Relaxed structures: I4/mcm CuAl2(211) on Fm-3m NiSi2(111)

2 cells of CuAl2(211) on 6 of NiSi2(111), with [01-1] along [10-1]; the film is strained by +3.4% and −1.2% in the plane and −0.8% along its normal. The learned potential PET-MAD placed the film on the substrate, for up to three pairs of terminations. DFT then relaxed up to 6 Å on each side of the interface, with the rest of the substrate held and the rest of the film rigid, and the same atoms of each slab alone.

The interface (40 Al, 20 Cu, 24 Ni and 48 Si atoms), relaxed in r2SCAN+rVV10:
132
Lattice="-7.6007 0 0 1.9002 -9.8737 0 0 0 35.84" pbc="T T F"
Si -5.704 -7.676 6.638
Si -1.903 -7.676 6.638
Si -3.804 -4.384 6.638
Si -0.003 -4.384 6.638
Si -5.704 -1.093 6.638
Si -1.903 -1.093 6.638
Ni -1.904 -9.869 7.398
Ni 1.897 -9.869 7.398
Ni -3.804 -6.578 7.398
Ni -0.004 -6.578 7.398
Ni -5.704 -3.287 7.398
Ni -1.904 -3.287 7.398
Si -3.804 -8.772 8.119
Si -0.003 -8.772 8.119
Si -5.704 -5.481 8.119
Si -1.903 -5.481 8.119
Si -3.804 -2.189 8.119
Si -0.003 -2.189 8.119
Si -1.903 -9.872 9.686
Si 1.898 -9.872 9.686
Si -3.803 -6.581 9.686
Si -0.003 -6.581 9.686
Si -5.703 -3.29 9.686
Si -1.903 -3.29 9.686
Ni -3.803 -8.775 10.483
Ni -0.003 -8.775 10.483
Ni -5.703 -5.484 10.483
Ni -1.903 -5.484 10.483
Ni -3.803 -2.193 10.483
Ni -0.003 -2.193 10.483
Si -5.703 -7.678 11.232
Si -1.902 -7.678 11.232
Si -3.802 -4.387 11.232
Si -0.002 -4.387 11.232
Si -5.703 -1.096 11.232
Si -1.902 -1.096 11.232
Si -3.793 -8.767 12.802
Si -0.002 -8.787 12.784
Si -5.715 -5.497 12.791
Si -1.904 -5.481 12.793
Si -3.817 -2.183 12.794
Si -0.006 -2.186 12.802
Ni -3.828 -4.376 13.533
Ni -5.722 -7.704 13.554
Ni -1.869 -7.672 13.561
Ni -0.003 -4.39 13.556
Ni -5.711 -1.076 13.577
Ni -1.918 -1.103 13.57
Si -3.811 -6.594 14.265
Si -1.914 -3.305 14.325
Si -1.903 -9.859 14.375
Si 0.023 -6.574 14.4
Si -5.72 -3.276 14.354
Si -0.029 -0.012 14.391
Si -5.706 -7.716 15.932
Si -1.828 -7.652 15.928
Si -3.844 -4.418 15.863
Si 0.005 -4.395 15.913
Si -5.726 -1.064 15.937
Si -1.934 -1.132 15.929
Ni -3.787 -6.628 16.471
Ni -1.953 -3.365 16.58
Ni -1.895 -9.844 16.652
Ni 0.107 -6.523 16.724
Ni -5.724 -3.237 16.652
Ni -0.066 -0.067 16.695
Si -3.851 -8.781 17.387
Si -1.917 -5.535 17.394
Si -0.081 -2.313 17.439
Si -3.796 -2.184 17.371
Si -0.019 -8.721 17.534
Si -5.492 -5.443 17.475
Cu -2.961 -3.809 18.931
Cu -2.067 -8.901 19.008
Al 0.369 -5.881 19.234
Al -5.6 -3.083 19.219
Al -0.166 -0.58 19.242
Al -4.392 -7.973 19.703
Al -2.316 -6.291 19.735
Al -3.197 -1.414 19.749
Cu -4.696 -5.377 19.876
Al -0.759 -3.436 19.857
Al 0.111 -8.537 20.063
Cu -5.462 -0.507 20.209
Cu -6.027 -6.91 21.234
Cu -6.9 -2.003 21.264
Al -3.126 -3.879 21.391
Al -2.211 -8.747 21.538
Al -6.062 -4.392 21.793
Al -5.109 -9.332 21.94
Al -0.725 -6.054 21.861
Al -1.599 -1.119 21.87
Al -3.719 -6.534 22.18
Al -4.571 -1.699 22.224
Cu -0.764 -3.511 22.418
Cu 0.154 -8.442 22.484
Cu -2.245 -4.986 23.59
Cu -3.182 -0.092 23.619
Al -6.005 -6.873 23.818
Al -6.964 -1.955 23.83
Al -3.616 -9.076 24.14
Al -4.566 -4.14 24.14
Al -1.342 -7.415 24.214
Al -2.292 -2.479 24.214
Al 1.064 -9.626 24.493
Al 0.114 -4.689 24.493
Cu -3.675 -6.559 24.721
Cu -4.625 -1.622 24.721
Cu -5.105 -8.086 25.912
Cu -6.055 -3.149 25.912
Al -2.252 -5.024 26.162
Al -3.202 -0.087 26.162
Al 0.171 -7.224 26.406
Al -0.779 -2.287 26.406
Al -5.153 -5.52 26.483
Al -6.103 -0.583 26.483
Al -2.761 -7.737 26.775
Al -3.711 -2.8 26.775
Cu 1.025 -9.641 27.027
Cu 0.075 -4.704 27.027
Cu -1.345 -6.249 28.289
Cu -2.295 -1.312 28.289
Al -5.016 -8.288 28.507
Al -5.966 -3.351 28.507
Al -0.505 -8.634 28.71
Al -1.455 -3.697 28.71
Al -3.726 -5.537 28.819
Al -4.676 -0.6 28.819
Al 1.081 -6.057 28.894
Al 0.131 -1.12 28.894
Cu -2.769 -7.961 29.263
Cu -3.719 -3.024 29.263

The strained slab of I4/mcm CuAl2(211) alone (40 Al and 20 Cu atoms), relaxed in r2SCAN+rVV10:
60
Lattice="-7.6007 0 0 1.9002 -9.8737 0 0 0 24" pbc="T T F"
Cu -2.223 -8.69 6.895
Cu -3.174 -3.753 6.895
Al -2.235 -6.196 7.346
Al 0.548 -5.549 7.26
Al -3.185 -1.259 7.346
Al -0.401 -0.613 7.259
Al -4.5 -7.994 7.438
Al -5.45 -3.057 7.438
Al 0.004 -8.272 7.637
Al -0.947 -3.334 7.636
Cu -4.598 -5.421 7.865
Cu -5.548 -0.485 7.866
Cu -6.019 -6.939 9.097
Cu -6.969 -2.002 9.098
Al -2.231 -8.831 9.362
Al -3.181 -3.895 9.362
Al -0.785 -6.107 9.673
Al -1.735 -1.17 9.673
Al -5.14 -9.348 9.768
Al -6.09 -4.411 9.768
Al -3.696 -6.596 10.009
Al -4.646 -1.659 10.009
Cu 0.113 -8.479 10.214
Cu -0.837 -3.543 10.214
Cu -2.246 -5.048 11.455
Cu -3.196 -0.111 11.455
Al -6.036 -6.943 11.654
Al -6.986 -2.006 11.654
Al -3.64 -9.126 11.97
Al -1.366 -7.465 12.045
Al -4.59 -4.189 11.97
Al -2.316 -2.528 12.045
Al 1.04 -9.675 12.323
Al 0.09 -4.738 12.323
Cu -3.699 -6.608 12.551
Cu -4.649 -1.671 12.551
Cu -5.129 -8.136 13.743
Cu -6.079 -3.199 13.743
Al -2.276 -5.073 13.993
Al -3.226 -0.136 13.993
Al 0.147 -7.273 14.236
Al -0.803 -2.336 14.236
Al -5.177 -5.569 14.314
Al -6.127 -0.632 14.314
Al -2.785 -7.786 14.606
Al -3.735 -2.849 14.606
Cu 1.001 -9.69 14.858
Cu 0.051 -4.753 14.858
Cu -1.369 -6.298 16.119
Cu -2.319 -1.361 16.119
Al -5.04 -8.338 16.338
Al -5.99 -3.401 16.338
Al -0.528 -8.684 16.541
Al -1.478 -3.747 16.541
Al -3.75 -5.587 16.65
Al -4.7 -0.65 16.65
Al 1.057 -6.106 16.725
Al 0.107 -1.17 16.725
Cu -2.793 -8.01 17.094
Cu -3.743 -3.073 17.094
